Relaxed structures from a DFT study of the coincidence interface of B20 CoSi(001) with O-terminated α-quartz SiO2(0001)

They can include metastable forms and reference structures, such as a clean host or a free molecule. Learned potentials proposed many of the starting structures, and made any amorphous part.

A slab (Co81O84Si116), relaxed in r2SCAN with the first 53 atoms held:
281
Lattice="8.7644 0 0 -4.3822 17.5288 0 0 0 35.2214" pbc="T T F"
Si 1.779 1.91 15.215
Si 1.935 6.838 15.219
Si 5.923 9.866 15.166
Si 1.665 12.05 15.217
Si -2.712 14.77 15.23
Si 5.791 0.029 15.26
Si 5.902 5.007 15.288
O 5.599 11.293 15.887
O 2.257 5.487 15.981
O 2.32 0.68 16.078
O 5.605 1.396 16.143
O -2.026 13.551 16.111
O 0.958 2.953 16.166
O -3.426 15.816 16.222
O 1.158 16.252 16.178
O 5.63 6.295 16.263
O 6.083 8.739 16.328
O 1.351 13.187 16.341
O 1.503 8 16.352
O 1.635 10.843 16.365
O 6.093 3.86 16.47
Si -2.283 12.115 17.003
Si 5.41 2.585 17.368
Si 5.689 7.503 17.505
Co 2.191 9.478 17.692
Si 1.246 11.928 17.719
Si 1.324 3.064 17.765
Si 1.353 16.142 17.826
Si -3.097 16.15 17.818
Co 2.169 0.791 17.924
Co 6.529 5.221 17.867
Co 2.159 5.287 17.867
Si 1.224 7.343 17.898
Co -2.199 9.685 18.035
Co 2.145 14.01 18.042
Co 6.538 0.801 18.085
Co -2.212 14.024 18.113
Si -0.047 0.686 18.592
Si -0.047 5.081 18.56
Si -0.059 9.455 18.633
Si 4.325 13.792 18.641
Co 3.506 2.916 18.695
Si 4.292 5.077 18.669
Si 4.324 9.534 18.668
Co -0.844 11.763 18.679
Si 4.316 0.619 18.753
Co 7.871 2.94 18.828
Co -0.959 7.318 18.759
Co 3.523 7.393 18.758
Co 3.342 11.687 18.847
Si -0.055 13.936 18.751
Co -0.933 16.084 18.901
Co 3.48 16.097 18.875
O 3.814 3.43 6.529
O -0.603 5.715 6.461
O 3.69 8.291 6.523
O -0.436 11.176 6.572
O -0.523 16.129 6.607
O 7.195 1.215 6.702
O 3.536 13.01 6.666
O 6.49 2.245 7.622
Si 3.561 3.711 8.047
O 2.34 4.957 8.033
Si -0.227 5.562 7.969
Si 3.52 8.747 8.012
O 1.064 9.504 8.012
O 2.344 10.029 8.05
Si -0.171 10.725 8.047
O 2.305 14.998 7.968
O 1.073 4.407 8.068
Si 3.459 13.709 8.066
O 1.022 14.461 8.087
Si -0.201 15.682 8.071
Si 7.684 1.322 8.26
O 0.321 1.948 8.628
O 4.786 14.478 8.594
O 4.785 9.454 8.734
O 0.365 6.834 8.777
O -1.37 9.956 8.817
O 4.75 4.401 8.914
O 7.414 4.879 8.932
O -1.376 14.93 8.895
O 2.91 2.527 8.966
O 2.951 7.636 9.06
O 0.391 11.836 9.085
O 0.393 16.833 9.064
O 7.31 0.173 9.302
O 2.943 12.793 9.31
Si -2.752 14.567 9.628
Si 1.531 2.148 9.693
Si 6.095 9.545 9.654
Si 6.1 4.512 9.779
Si 1.584 7.168 9.765
Si 1.634 12.206 10.026
Si 1.617 17.103 10.054
O 6.412 8.124 10.374
O -2.53 13.164 10.412
O 1.658 0.748 10.471
O 6.408 3.08 10.504
O 1.892 5.874 10.696
O 1.098 8.359 10.748
O 1.165 3.291 10.783
O 2.1 10.87 10.825
O -3.119 15.673 10.755
O 2.091 15.754 10.805
O 5.785 10.605 10.853
O 5.854 5.611 10.957
O 1.1 13.291 11.118
O 5.528 0.671 11.152
Si 6.066 7.094 11.548
Si -2.857 12.059 11.518
Si -2.996 17.083 11.503
Si 1.464 4.632 11.614
Si 1.501 9.624 11.633
Si 5.969 2.113 11.721
Si 1.543 14.655 11.845
O 4.713 7.583 12.304
O 4.534 12.431 12.305
O 0.103 4.952 12.438
O 0.132 10.061 12.369
O 4.391 17.295 12.357
O 4.723 2.758 12.511
O -1.716 17.076 12.493
O 0.267 15.265 12.617
O 7.222 1.913 12.736
O 2.678 4.435 12.666
O -1.509 7.045 12.672
O 2.619 9.221 12.728
O -1.681 12.001 12.658
O 2.723 14.322 12.91
Si 8.173 0.808 13.442
Si 3.835 8.403 13.362
Si -0.645 11.01 13.382
Si -0.65 16.319 13.414
Si 3.77 3.602 13.485
Si -0.546 6.011 13.456
Si 3.827 13.293 13.458
O 0.696 1.523 14.085
O 0.285 17.452 14.107
O 0.64 6.79 14.238
O 4.754 9.479 14.164
O 0.429 11.901 14.219
O 4.71 4.651 14.314
O 4.945 14.133 14.266
O -1.421 10.043 14.44
O 3.056 2.634 14.543
O 7.302 5.202 14.544
O 3.239 7.379 14.454
O 3.065 12.253 14.475
O -1.478 15.446 14.493
O 7.27 0.063 14.591
Co 1.28 2.049 19.999
Co 5.633 2.076 20.047
Si 2.152 4.28 20.011
Si 6.482 4.278 19.971
Co 1.284 6.42 20.029
Co 5.629 6.434 20.002
Si 2.138 8.676 20.006
Si 6.489 8.65 20.047
Co 1.206 10.764 20.007
Co 5.648 10.813 20.105
Si -2.284 12.987 20.087
Si 2.11 13.042 20.102
Co -3.161 15.188 20.09
Si -2.274 17.425 20.093
Si 2.134 17.421 20.118
Co 1.255 15.202 20.151
Si -0.886 6.436 20.848
Si 3.493 2.076 20.869
Si 7.888 2.078 20.881
Co 0.035 4.21 20.921
Co 4.375 4.202 20.926
Si 3.513 6.457 20.863
Co 0.006 8.575 20.937
Si -0.906 10.832 20.858
Si 3.498 10.829 20.898
Si 3.495 15.208 20.94
Co 4.392 8.597 20.959
Co -0.007 12.957 20.985
Co 4.368 12.952 20.999
Si -0.903 15.21 20.954
Co -0.003 17.351 21.008
Co 4.394 17.364 20.985
Co 2.176 0.763 22.239
Co 6.573 0.754 22.235
Si 5.701 2.897 22.246
Co 2.203 5.113 22.206
Co 6.57 5.119 22.184
Si 1.326 7.252 22.24
Co -2.209 9.503 22.221
Co 2.186 9.509 22.199
Co -2.209 13.882 22.249
Si 1.311 2.888 22.275
Si 5.703 7.253 22.255
Si 1.307 11.636 22.275
Si 5.697 11.644 22.318
Co 2.182 13.878 22.276
Si -3.084 16.033 22.318
Si 1.313 16.038 22.343
Si -0.073 0.704 23.104
Si 4.293 0.701 23.113
Co 7.833 2.953 23.13
Si -0.062 5.072 23.065
Si 4.336 5.058 23.082
Co -0.932 7.306 23.107
Co 3.472 7.292 23.119
Si -0.081 9.463 23.062
Si 4.335 9.459 23.101
Si 4.313 13.833 23.135
Si -0.073 13.854 23.108
Co 3.441 2.934 23.155
Co -0.937 11.679 23.159
Co 3.446 11.689 23.164
Co -0.947 16.093 23.181
Co 3.448 16.067 23.175
Co 5.618 2.032 24.346
Co 1.229 2.011 24.436
Co 1.277 6.375 24.367
Co 5.651 6.391 24.394
Si 2.156 8.612 24.396
Co 1.275 10.735 24.384
Co -3.152 15.152 24.439
Si 2.132 4.218 24.491
Si 6.517 4.253 24.505
Si 6.52 8.631 24.479
Co 5.645 10.776 24.466
Si -2.263 13.012 24.543
Si 2.109 12.96 24.544
Co 1.281 15.15 24.451
Si -2.283 17.38 24.527
Si 2.117 17.457 24.506
Co -0.013 8.61 25.236
Co -0.076 13.014 25.241
Si 3.532 1.995 25.316
Si 7.812 2.05 25.286
Co -0.004 4.203 25.313
Co 4.387 4.204 25.33
Si 3.528 6.423 25.274
Si -0.841 6.457 25.27
Co 4.398 8.548 25.31
Si 3.494 10.843 25.317
Si -0.889 15.16 25.268
Co -0.009 17.328 25.349
Co 4.324 17.367 25.258
Si -0.792 10.858 25.407
Co 4.368 12.966 25.373
Si 3.511 15.16 25.363
Si 1.336 7.331 26.505
Co 2.228 9.444 26.497
Co 2.04 0.732 26.619
Co 2.193 5.112 26.6
Co 6.591 5.244 26.607
Co -2.197 9.526 26.607
Co 2.223 16.517 26.593
Co 5.979 1.264 26.74
Co 2.055 13.79 26.658
Co -2.212 13.932 26.742
Si 1.308 2.904 26.837
Co 1.055 11.509 26.772
Si 5.704 7.329 26.909
Si 5.697 11.639 26.886
Si 5.683 3.344 27.233
Si 8.229 0.651 27.323
Co 0.175 15.471 27.302
Co 4.629 15.947 27.333
Co 3.557 2.756 27.383
Co 7.857 2.911 27.373
Co -0.759 7.336 27.433
Co 3.4 7.304 27.447
Si -1.938 16.169 27.442
Si -0.044 5.07 27.492
Si 4.285 5.217 27.474
Si -0.032 9.513 27.458
Si 4.327 9.461 27.469
Co 3.439 11.608 27.452
Si -0.155 13.215 27.495
Si 4.12 0.375 27.569
Si 4.314 13.681 27.561
Si 2.564 15.263 28.325
Si 1.469 6.516 28.687
Si 1.88 10.504 28.665

A slab (Co81O84Si116, net moment 17.2 μB), relaxed in r2SCAN with the first 53 atoms held:
281
Lattice="8.7644 0 0 -4.3822 17.5288 0 0 0 35.2214" pbc="T T F"
Si 1.779 1.91 15.215
Si 1.935 6.838 15.219
Si 5.923 9.866 15.166
Si 1.665 12.05 15.217
Si -2.712 14.77 15.23
Si 5.791 0.029 15.26
Si 5.902 5.007 15.288
O 5.599 11.293 15.887
O 2.257 5.487 15.981
O 2.32 0.68 16.078
O 5.605 1.396 16.143
O -2.026 13.551 16.111
O 0.958 2.953 16.166
O -3.426 15.816 16.222
O 1.158 16.252 16.178
O 5.63 6.295 16.263
O 6.083 8.739 16.328
O 1.351 13.187 16.341
O 1.503 8 16.352
O 1.635 10.843 16.365
O 6.093 3.86 16.47
Si -2.283 12.115 17.003
Si 5.41 2.585 17.368
Si 5.689 7.503 17.505
Co 2.191 9.478 17.692
Si 1.246 11.928 17.719
Si 1.324 3.064 17.765
Si 1.353 16.142 17.826
Si -3.097 16.15 17.818
Co 2.169 0.791 17.924
Co 6.529 5.221 17.867
Co 2.159 5.287 17.867
Si 1.224 7.343 17.898
Co -2.199 9.685 18.035
Co 2.145 14.01 18.042
Co 6.538 0.801 18.085
Co -2.212 14.024 18.113
Si -0.047 0.686 18.592
Si -0.047 5.081 18.56
Si -0.059 9.455 18.633
Si 4.325 13.792 18.641
Co 3.506 2.916 18.695
Si 4.292 5.077 18.669
Si 4.324 9.534 18.668
Co -0.844 11.763 18.679
Si 4.316 0.619 18.753
Co 7.871 2.94 18.828
Co -0.959 7.318 18.759
Co 3.523 7.393 18.758
Co 3.342 11.687 18.847
Si -0.055 13.936 18.751
Co -0.933 16.084 18.901
Co 3.48 16.097 18.875
O 3.846 3.493 6.531
O -0.751 5.769 6.492
O 3.695 8.118 6.605
O -0.445 11.117 6.552
O -0.392 16.165 6.596
O 7.126 1.286 6.719
O 3.475 12.957 6.699
O 6.381 2.27 7.749
O 1.078 4.441 7.753
O 1.14 9.522 7.774
O 2.356 15.03 7.887
O 2.379 5.023 8.025
Si -0.191 5.53 7.987
O 1.04 14.419 8.007
Si 3.524 3.78 8.093
Si 3.525 8.788 8.063
O 2.446 10.084 8.071
Si -0.081 10.648 8.051
Si 3.443 13.761 8.096
Si -0.117 15.637 8.091
Si 7.633 1.364 8.257
O 4.829 14.46 8.533
O 0.283 1.996 8.615
O 4.852 9.467 8.675
O 0.42 6.809 8.754
O -1.327 9.936 8.784
O -1.362 14.914 8.819
O 2.881 2.528 8.899
O 4.747 4.412 8.935
O 7.403 4.906 8.913
O 0.456 11.793 9.049
O 2.997 7.628 9.063
O 0.416 16.816 9.064
O 7.341 0.17 9.289
O 2.975 12.815 9.321
Si 6.136 9.558 9.641
Si -2.73 14.594 9.594
Si 1.499 2.196 9.664
Si 6.109 4.522 9.789
Si 1.608 7.196 9.765
Si 1.655 12.221 10.027
Si 1.651 17.111 10.047
O 6.428 8.146 10.377
O -2.52 13.22 10.423
O 1.638 0.837 10.504
O 6.428 3.103 10.518
O 1.102 8.461 10.636
O 1.168 3.406 10.683
O -3.1 15.752 10.657
O 1.893 5.973 10.781
O 5.817 10.651 10.796
O 2.116 15.766 10.807
O 5.866 5.636 10.945
O 2.126 10.935 10.889
O 5.538 0.687 11.122
O 1.07 13.333 11.057
Si -2.836 12.087 11.51
Si -2.987 17.12 11.485
Si 1.47 4.672 11.62
Si 6.084 7.11 11.554
Si 1.509 9.65 11.624
Si 5.982 2.116 11.722
Si 1.544 14.663 11.833
O 4.734 7.594 12.307
O 4.554 12.426 12.304
O 0.101 4.935 12.446
O 0.132 10.051 12.363
O 4.405 17.282 12.355
O 4.734 2.751 12.51
O -1.695 17.076 12.453
O 2.691 4.413 12.641
O -1.654 12.01 12.632
O 0.275 15.273 12.609
O 7.241 1.903 12.72
O -1.482 7.05 12.658
O 2.619 9.182 12.693
O 2.723 14.29 12.88
Si 8.181 0.797 13.442
Si 3.84 8.401 13.365
Si -0.636 11.012 13.378
Si -0.649 16.324 13.406
Si 3.779 3.597 13.485
Si -0.538 6.008 13.461
Si 3.833 13.282 13.458
O 0.701 1.519 14.078
O 0.284 17.454 14.102
O 0.656 6.79 14.214
O 4.749 9.492 14.156
O 0.442 11.906 14.198
O 4.72 4.653 14.296
O 4.941 14.137 14.259
O -1.428 10.052 14.424
O 3.054 2.633 14.535
O 7.303 5.211 14.544
O 3.243 7.378 14.451
O 3.067 12.247 14.469
O -1.493 15.45 14.467
O 7.267 0.055 14.577
Co 1.252 2.034 20.016
Si 6.476 4.248 20
Si 2.147 4.277 20.01
Co 1.256 6.405 20.047
Co 5.619 6.395 20.026
Si 2.136 8.648 20.022
Co 1.223 10.751 19.987
Co 5.622 2.05 20.078
Si 6.482 8.627 20.061
Co 5.625 10.806 20.111
Si -2.287 12.989 20.09
Si 2.109 13.036 20.107
Co -3.168 15.181 20.113
Si -2.28 17.413 20.108
Si 2.131 17.414 20.117
Co 1.239 15.19 20.161
Si 3.477 2.074 20.877
Si 7.875 2.07 20.893
Co 4.373 4.194 20.939
Si -0.892 6.44 20.851
Si 3.491 6.447 20.869
Si -0.913 10.83 20.855
Si 3.489 10.824 20.906
Si 3.489 15.205 20.939
Co 0.023 4.188 20.959
Co 0.009 8.587 20.961
Co 4.385 8.581 20.97
Co 0.008 12.946 20.991
Co 4.361 12.95 21.027
Si -0.916 15.204 20.96
Co 0.011 17.353 21.034
Co 4.374 17.357 21.023
Co 2.164 0.758 22.243
Co 2.178 5.114 22.21
Co 6.566 5.114 22.175
Co -2.211 9.5 22.222
Co 2.181 9.522 22.206
Co 6.571 0.762 22.262
Si 1.309 2.881 22.294
Si 5.668 2.892 22.282
Si 1.31 7.249 22.259
Si 5.694 7.25 22.27
Si 1.291 11.634 22.305
Si 5.701 11.643 22.329
Co -2.219 13.878 22.262
Co 2.192 13.883 22.272
Si -3.094 16.022 22.333
Si 1.296 16.032 22.362
Co 7.791 2.953 23.146
Si -0.074 5.085 23.078
Si 4.312 5.069 23.084
Co -0.94 7.315 23.12
Co 3.452 7.301 23.123
Si 4.329 9.449 23.115
Si -0.09 9.471 23.093
Si -0.076 13.843 23.123
Si -0.072 0.694 23.157
Si 4.271 0.692 23.165
Co 3.438 2.93 23.163
Co -0.932 11.683 23.175
Co 3.419 11.704 23.182
Si 4.324 13.833 23.164
Co -0.972 16.106 23.174
Co 3.423 16.078 23.198
Co 1.236 2.017 24.448
Co 5.602 2.011 24.405
Co 1.248 6.378 24.398
Co 5.636 6.376 24.404
Si 2.156 8.604 24.43
Co 1.282 10.722 24.413
Si 2.121 4.236 24.487
Si 6.509 4.263 24.519
Si 6.525 8.621 24.504
Co 5.638 10.759 24.463
Co 1.295 15.13 24.461
Co -3.155 15.155 24.482
Si -2.239 12.995 24.563
Si 2.14 12.964 24.627
Si -2.289 17.381 24.606
Si 2.101 17.386 24.594
Si -0.932 15.155 25.194
Si 3.469 2.075 25.336
Si 7.873 2.109 25.293
Co -0.01 4.24 25.323
Co 4.376 4.22 25.333
Si 3.526 6.439 25.303
Si -0.872 6.46 25.301
Co 4.401 8.543 25.332
Co -0.001 8.604 25.283
Si 3.516 10.824 25.349
Co -0.036 13.04 25.313
Si -0.789 10.868 25.429
Co 4.409 12.943 25.393
Si 3.523 15.116 25.401
Co -0.033 17.351 25.447
Co 4.307 17.385 25.358
Co 2.244 9.432 26.533
Co 6.478 0.999 26.63
Co 2.173 5.157 26.57
Co 6.558 5.204 26.608
Si 1.31 7.335 26.608
Co -2.173 9.514 26.609
Co 2.138 0.796 26.697
Co 2.158 13.722 26.838
Co -2.208 13.922 26.764
Co 2.2 16.276 26.785
Si 1.249 2.964 26.882
Si 5.668 7.298 26.937
Co 1.132 11.484 26.853
Si 5.733 11.61 26.93
Si 5.626 3.084 27.007
Co 0.211 15.16 27.082
Co -3.919 16.029 27.323
Si -0.123 0.847 27.435
Co 7.837 3.015 27.442
Si -1.641 16.284 27.379
Si 4.363 0.894 27.494
Co 3.43 3.018 27.466
Si 4.304 5.169 27.52
Co 3.414 7.303 27.481
Co -0.831 7.356 27.483
Si 4.374 9.432 27.515
Si -0.041 9.504 27.518
Co 3.487 11.563 27.488
Si -0.073 5.094 27.577
Si -0.268 13.035 27.6
Si 4.428 13.633 27.624
Si 2.879 15.207 28.605
Si 1.58 6.374 28.735
Si 1.986 10.358 28.73

A slab (Co81O84Si116), relaxed in r2SCAN with the first 53 atoms held:
281
Lattice="8.7644 0 0 -4.3822 17.5288 0 0 0 34.4026" pbc="T T F"
Si 1.779 1.91 17.617
Si 1.935 6.838 17.621
Si 5.923 9.866 17.568
Si 1.665 12.05 17.618
Si -2.712 14.77 17.631
Si 5.791 0.029 17.662
Si 5.902 5.007 17.69
O 5.599 11.293 18.288
O 2.257 5.487 18.383
O 2.32 0.68 18.48
O 5.605 1.396 18.544
O -2.026 13.551 18.513
O 0.958 2.953 18.568
O -3.426 15.816 18.624
O 1.158 16.252 18.58
O 5.63 6.295 18.665
O 6.083 8.739 18.729
O 1.351 13.187 18.743
O 1.503 8 18.754
O 1.635 10.843 18.766
O 6.093 3.86 18.872
Si -2.283 12.115 19.404
Si 5.41 2.585 19.769
Si 5.689 7.503 19.907
Co 2.191 9.478 20.093
Si 1.246 11.928 20.121
Si 1.324 3.064 20.167
Si 1.353 16.142 20.227
Si -3.097 16.15 20.22
Co 2.169 0.791 20.326
Co 6.529 5.221 20.268
Co 2.159 5.287 20.269
Si 1.224 7.343 20.299
Co -2.199 9.685 20.437
Co 2.145 14.01 20.443
Co 6.538 0.801 20.487
Co -2.212 14.024 20.515
Si -0.047 0.686 20.993
Si -0.047 5.081 20.961
Si -0.059 9.455 21.034
Si 4.325 13.792 21.043
Co 3.506 2.916 21.097
Si 4.292 5.077 21.07
Si 4.324 9.534 21.07
Co -0.844 11.763 21.08
Si 4.316 0.619 21.155
Co 7.871 2.94 21.23
Co -0.959 7.318 21.16
Co 3.523 7.393 21.16
Co 3.342 11.687 21.249
Si -0.055 13.936 21.153
Co -0.933 16.084 21.303
Co 3.48 16.097 21.276
Si -0.032 9.873 6.592
Si -2.442 11.049 6.572
Si -0.345 4.13 6.679
Co -2.205 8.912 6.709
Si 1.094 2.281 6.829
Co 1.91 4.4 6.769
Co 7.559 2.041 6.927
Si 1.396 6.624 6.892
Co 2.174 8.775 6.859
Co 4.145 10.594 6.889
Co 1.033 0.051 6.97
Co 5.498 0.934 6.989
Si 4.138 4.144 6.952
Co 1.659 11.312 6.995
Co -2.824 13.129 7.039
Si -2.753 15.41 6.989
Co 1.586 13.706 7.068
Co 3.717 15.159 7.062
Co 1.355 16.217 7.147
Co 6.289 4.418 7.242
Co 3.303 2.009 7.364
Si 4.448 8.409 7.373
Si 6.779 6.649 7.504
Co -0.637 14.782 7.485
Co 3.427 6.267 7.63
Si 3.609 12.783 7.616
Si -0.47 12.497 7.659
Si 3.243 17.37 7.726
Co -0.098 7.992 7.788
Si -1.086 17.176 7.772
Si 5.95 2.555 8.549
Si 1.864 9.926 8.659
Si 1.935 4.913 8.827
Si 1.58 14.897 8.831
O 4.283 7.671 8.945
O -1.329 6.95 9.082
O 4.364 2.519 9.232
O -0.871 11.99 9.204
O 8.062 0.05 9.318
O 3.949 12.702 9.252
O 0.432 5.081 9.445
O -1.271 17.103 9.453
O 0.474 9.773 9.572
O 0.093 14.91 9.605
O 2.958 9.755 9.873
O 6.779 2.258 9.958
O 2.634 4.269 10.125
O 2.589 14.792 10.104
Si -0.578 6.034 10.24
Si 3.782 8.443 10.32
Si -0.323 10.979 10.336
Si 7.891 1.18 10.46
Si 3.689 13.669 10.513
Si -0.529 16.137 10.511
Si 3.764 3.229 10.588
O 0.485 1.971 10.864
O 5.033 14.414 10.976
O 7.206 5.132 11.127
O 0.254 7.054 11.161
O 2.889 7.388 11.155
O 5.024 8.967 11.174
O -1.462 10.269 11.217
O 0.632 16.975 11.245
O 0.67 11.835 11.276
O 4.835 4.109 11.384
O 3.05 2.139 11.529
O -1.43 15.423 11.63
O 3.123 12.791 11.744
O 7.422 0.383 11.785
Si 1.535 2.01 12.101
Si 1.575 7.177 12.083
Si 6.169 9.579 12.122
Si 6.133 4.582 12.204
Si -2.712 14.634 12.199
Si 1.744 12.268 12.394
Si 1.706 17.272 12.413
O 1.44 0.62 12.884
O -2.347 13.198 12.851
O 1.771 5.849 12.965
O -2.051 8.32 12.981
O 1.345 8.471 12.996
O 1.24 3.262 13.09
O 6.632 3.304 13.062
O 5.598 10.695 13.143
O 5.789 5.813 13.199
O 2.072 15.904 13.183
O 2.114 10.985 13.287
O 1.113 13.435 13.318
O 5.508 0.864 13.427
O -3.341 15.555 13.359
Si -2.854 12.086 13.911
Si 1.462 4.605 13.955
Si 6.126 7.189 13.979
Si 1.556 9.676 14.027
Si -3.112 17.016 14.008
Si 6.023 2.229 14.131
Si 1.536 14.747 14.172
O 4.739 7.694 14.649
O 0.135 9.995 14.716
O 4.553 12.528 14.662
O 0.109 4.903 14.797
O 4.738 2.86 14.858
O 0.23 15.283 14.938
O -1.751 17.064 14.877
O 4.306 17.252 14.863
O 2.705 4.487 14.977
O -1.677 11.889 15.011
O -1.511 6.96 15.11
O 2.636 9.266 15.133
O 7.198 1.909 15.187
O 2.703 14.347 15.22
Si 3.842 8.43 15.769
Si -0.625 10.937 15.775
Si 3.81 13.349 15.836
Si -0.661 16.32 15.804
Si 8.153 0.824 15.914
Si 3.762 3.649 15.864
Si -0.522 5.932 15.875
O 0.703 1.545 16.464
O 0.314 17.436 16.464
O 0.659 6.75 16.604
O 4.75 9.506 16.558
O 0.453 11.844 16.576
O 4.928 14.178 16.643
O 4.705 4.689 16.695
O 3.226 7.372 16.803
O -1.422 9.987 16.813
O 3.039 12.296 16.821
O 3.024 2.652 16.87
O 7.316 5.128 16.939
O -1.477 15.425 16.862
O 7.285 0.069 17.053
Co 1.283 2.05 22.397
Si 2.153 4.282 22.412
Si 6.482 4.276 22.374
Co 1.28 6.422 22.43
Co 5.626 6.431 22.406
Si 2.135 8.675 22.414
Co 1.203 10.761 22.407
Co 5.638 2.074 22.451
Si 6.487 8.648 22.45
Co 5.644 10.811 22.504
Si -2.282 12.986 22.491
Si 2.107 13.04 22.504
Co -3.157 15.187 22.492
Co 1.256 15.205 22.55
Si -2.271 17.424 22.497
Si 2.138 17.423 22.527
Si -0.887 6.434 23.245
Si 3.498 2.074 23.265
Si 7.892 2.072 23.282
Co 0.036 4.211 23.317
Co 4.378 4.203 23.326
Si 3.509 6.46 23.262
Co 0.001 8.575 23.334
Si -0.906 10.826 23.253
Si 3.492 10.826 23.297
Si 3.497 15.206 23.339
Co 4.386 8.599 23.352
Co -0.009 12.954 23.38
Co 4.366 12.955 23.385
Si -0.896 15.204 23.354
Co 0.001 17.352 23.409
Co 4.398 17.363 23.386
Co 2.199 0.758 24.643
Co 2.202 5.125 24.603
Co 6.575 5.121 24.578
Co -2.191 9.497 24.62
Co 2.181 9.506 24.608
Co 6.589 0.752 24.657
Si 1.318 2.894 24.674
Si 5.701 2.892 24.674
Si 1.316 7.266 24.666
Si 5.694 7.26 24.662
Si 1.299 11.635 24.693
Si 5.686 11.644 24.71
Co -2.194 13.874 24.658
Co 2.189 13.875 24.67
Si -3.073 16.033 24.726
Si 1.313 16.039 24.749
Si -0.05 0.691 25.52
Si 4.322 0.694 25.527
Co 3.447 2.919 25.506
Co 7.831 2.922 25.502
Si -0.056 5.071 25.465
Si 4.329 5.068 25.476
Co -0.94 7.292 25.48
Co 3.442 7.294 25.494
Si -0.061 9.443 25.485
Si 4.316 9.448 25.497
Co -0.944 11.665 25.519
Co 3.428 11.67 25.528
Si -0.061 13.823 25.532
Si 4.324 13.825 25.529
Co -0.944 16.059 25.556
Co 3.447 16.059 25.556
Co 1.313 2.015 26.796
Co 5.694 2.015 26.795
Co 1.309 6.38 26.771
Co 5.693 6.38 26.768
Co 1.303 10.749 26.8
Co 5.686 10.752 26.804
Co -3.075 15.144 26.829
Co 1.304 15.143 26.838
Si 2.157 4.239 27.007
Si 6.538 4.239 27
Si 2.15 8.603 27.01
Si 6.534 8.601 27.005
Si -2.233 12.982 27.042
Si 2.147 12.982 27.045
Si -2.231 17.388 27.044
Si 2.151 17.387 27.046
Si 3.54 1.986 27.639
Si 7.924 1.985 27.633
Co -0.032 4.179 27.566
Co 4.353 4.178 27.572
Si 3.539 6.35 27.615
Si -0.845 6.351 27.607
Co -0.037 8.539 27.573
Co 4.346 8.54 27.578
Si -0.849 10.716 27.635
Si 3.532 10.718 27.643
Co -0.04 12.918 27.611
Co 4.344 12.92 27.609
Co -0.036 17.326 27.614
Co 4.348 17.325 27.612
Si -0.847 15.108 27.669
Si 3.538 15.109 27.667
